Relaxed structures: Pm-3m Rb3AuO(110) on Fd-3m Gd2Sn2O7(110)

2 cells of Rb3AuO(110) on 1 of Gd2Sn2O7(110), with [1-10] along [1-10]; the film is strained by −4.5% and −4.5% in the plane and +3.9% along its normal. The learned potential PET-MAD placed the film on the substrate, for up to three pairs of terminations. DFT then relaxed up to 6 Å on each side of the interface, with the rest of the substrate held and the rest of the film rigid, and the same atoms of each slab alone.

The interface (12 Au, 20 Gd, 82 O, 36 Rb and 20 Sn atoms), relaxed in r2SCAN+rVV10:
170
Lattice="7.375 0 0 0 10.4299 0 0 0 56" pbc="T T F"
O 1.717 2.606 6.851
O 5.655 2.608 6.852
Sn 7.374 3.713 7.11
Gd 3.686 3.908 7.158
O 1.496 5.179 7.274
O 5.879 5.178 7.274
O 3.687 5.889 8.508
Sn 1.758 6.423 8.844
Sn 5.617 6.423 8.844
O 0 7.39 8.811
O 3.686 10.334 8.798
Gd 1.851 1.314 8.879
Gd 5.525 1.315 8.878
O 3.686 2.787 8.925
O 7.374 0.163 8.966
O -0.001 2.985 8.954
O 2.146 7.835 10.261
O 5.227 7.836 10.262
O 1.62 5.188 10.435
O 5.757 5.188 10.435
Sn 3.687 9.184 10.537
Gd 0 9.181 10.58
Sn 0.001 3.899 10.722
Gd 3.689 3.805 10.827
O 1.586 2.621 10.997
O 5.789 2.622 10.998
O 2.111 10.4 10.997
O 5.262 10.401 10.997
O 0 0.397 12.517
Sn 1.844 1.304 12.517
Sn 5.531 1.304 12.517
O 3.688 2.21 12.517
O 0 4.818 12.517
O 3.688 5.215 12.517
Gd 1.844 6.519 12.517
Gd 5.531 6.519 12.517
O 0 7.822 12.517
O 3.688 8.22 12.517
O 2.125 0 14.08
O 5.25 0 14.08
O 1.563 2.608 14.08
O 5.812 2.608 14.08
Sn 0 3.911 14.36
Gd 3.688 3.911 14.36
Gd 0 9.126 14.36
Sn 3.688 9.126 14.36
O 1.563 5.215 14.641
O 5.812 5.215 14.641
O 2.125 7.822 14.641
O 5.25 7.822 14.641
O 0 0 16.204
Gd 1.844 1.304 16.204
Gd 5.531 1.304 16.204
O 3.688 2.608 16.204
O 0 3.005 16.204
O 3.688 5.612 16.204
Sn 1.844 6.519 16.204
Sn 5.531 6.519 16.204
O 0 7.425 16.204
O 3.688 10.033 16.204
O 1.563 5.215 17.767
O 5.812 5.215 17.767
O 2.125 7.822 17.767
O 5.25 7.822 17.767
Sn 0 3.911 18.048
Gd 3.688 3.911 18.048
Gd 0 9.126 18.048
Sn 3.688 9.126 18.048
O 2.125 0 18.329
O 5.25 0 18.329
O 1.563 2.608 18.329
O 5.812 2.608 18.329
O 3.687 2.172 19.849
O 3.689 5.283 19.814
O 0.001 0.391 19.866
Sn 1.826 1.267 19.87
Sn 5.549 1.268 19.865
O 7.372 4.888 19.893
Gd 1.864 6.603 19.888
Gd 5.51 6.607 19.899
O 0.003 7.863 19.942
O 3.684 8.26 19.978
O 1.543 2.649 21.343
O 5.825 2.653 21.338
O 2.119 10.413 21.429
O 5.26 10.412 21.419
Gd 3.682 3.795 21.505
Sn 7.373 3.961 21.681
Gd 0.005 9.169 21.913
Sn 3.692 9.196 21.937
O 1.674 5.216 21.993
O 5.702 5.214 22.01
O 2.125 7.867 22.235
O 5.258 7.859 22.206
Gd 1.851 1.468 23.45
Gd 5.506 1.464 23.414
O 3.68 2.838 23.412
O 7.373 3.067 23.465
O 7.373 0.158 23.569
Sn 1.768 6.388 23.623
Sn 5.608 6.413 23.625
O 0.006 7.396 23.734
O 3.703 10.308 23.687
O 3.688 6.328 24.32
O 1.477 5.059 25.093
O 5.902 5.105 25.126
Sn 7.368 3.585 25.437
O 1.705 2.376 25.524
O 5.643 2.401 25.488
Gd 3.701 4.047 25.491
Rb 2.007 9.325 25.782
Rb 5.907 10 26.141
Rb 4.293 6.992 27.25
O 3.718 4.367 27.54
O 3.796 9.562 27.678
Rb 3.326 1.75 27.916
Au 7.276 2.412 28.005
Au 0.143 7.413 28.079
Rb 1.833 4.815 29.481
Rb 5.527 4.675 29.672
Rb 2.034 9.62 29.783
Rb 5.578 9.879 29.764
Rb 0.095 2.043 31.683
Au 3.782 2.043 31.683
O 0.095 4.65 31.683
Rb 0.095 7.258 31.683
Au 3.782 7.258 31.683
O 0.095 9.865 31.683
Rb 1.938 4.65 33.688
Rb 5.626 4.65 33.688
Rb 1.938 9.865 33.688
Rb 5.626 9.865 33.688
Au 0.095 2.043 35.694
Rb 3.782 2.043 35.694
O 3.782 4.65 35.694
Au 0.095 7.258 35.694
Rb 3.782 7.258 35.694
O 3.782 9.865 35.694
Rb 1.938 4.65 37.699
Rb 5.626 4.65 37.699
Rb 1.938 9.865 37.699
Rb 5.626 9.865 37.699
Rb 0.095 2.043 39.705
Au 3.782 2.043 39.705
O 0.095 4.65 39.705
Rb 0.095 7.258 39.705
Au 3.782 7.258 39.705
O 0.095 9.865 39.705
Rb 1.938 4.65 41.71
Rb 5.626 4.65 41.71
Rb 1.938 9.865 41.71
Rb 5.626 9.865 41.71
Au 0.095 2.043 43.716
Rb 3.782 2.043 43.716
O 3.782 4.65 43.716
Au 0.095 7.258 43.716
Rb 3.782 7.258 43.716
O 3.782 9.865 43.716
Rb 1.722 4.65 45.526
Rb 1.722 9.865 45.526
Rb 5.582 4.654 45.836
Rb 5.582 9.869 45.836
Au 3.512 2.051 47.29
Au 3.512 7.266 47.29
O 0.251 4.649 47.842
O 0.251 9.864 47.842
Rb 6.921 2.044 48.205
Rb 6.921 7.259 48.205
Rb 2.377 4.653 49.185
Rb 2.377 9.868 49.185

The strained slab of Pm-3m Rb3AuO(110) alone (12 Au, 12 O and 36 Rb atoms), relaxed in r2SCAN+rVV10:
60
Lattice="7.375 0 0 0 10.4299 0 0 0 36" pbc="T T F"
Rb 6.048 4.659 6.514
Rb 6.048 9.874 6.514
Rb 3.218 2.049 7.494
Rb 3.218 7.264 7.494
O 3.921 4.654 7.857
O 3.921 9.869 7.857
Au 7.183 2.055 8.41
Au 7.183 7.27 8.41
Rb 1.876 4.659 9.861
Rb 1.876 9.874 9.861
Rb 5.392 4.655 10.174
Rb 5.392 9.87 10.174
Rb 0.078 2.048 11.983
Au 3.765 2.048 11.983
O 0.078 4.656 11.983
Rb 0.078 7.263 11.983
Au 3.765 7.263 11.983
O 0.078 9.871 11.983
Rb 1.922 4.656 13.988
Rb 5.609 4.656 13.988
Rb 1.922 9.871 13.988
Rb 5.609 9.871 13.988
Au 0.078 2.048 15.994
Rb 3.765 2.048 15.994
O 3.765 4.656 15.994
Au 0.078 7.263 15.994
Rb 3.765 7.263 15.994
O 3.765 9.871 15.994
Rb 1.922 4.656 17.999
Rb 5.609 4.656 17.999
Rb 1.922 9.871 17.999
Rb 5.609 9.871 17.999
Rb 0.078 2.048 20.005
Au 3.765 2.048 20.005
O 0.078 4.656 20.005
Rb 0.078 7.263 20.005
Au 3.765 7.263 20.005
O 0.078 9.871 20.005
Rb 1.922 4.656 22.011
Rb 5.609 4.656 22.011
Rb 1.922 9.871 22.011
Rb 5.609 9.871 22.011
Au 0.078 2.048 24.016
Rb 3.765 2.048 24.016
O 3.765 4.656 24.016
Au 0.078 7.263 24.016
Rb 3.765 7.263 24.016
O 3.765 9.871 24.016
Rb 1.705 4.655 25.826
Rb 1.705 9.87 25.826
Rb 5.565 4.66 26.136
Rb 5.565 9.874 26.136
Au 3.495 2.056 27.59
Au 3.495 7.271 27.59
O 0.234 4.654 28.142
O 0.234 9.869 28.142
Rb 6.905 2.049 28.505
Rb 6.905 7.264 28.505
Rb 2.36 4.659 29.485
Rb 2.36 9.874 29.485
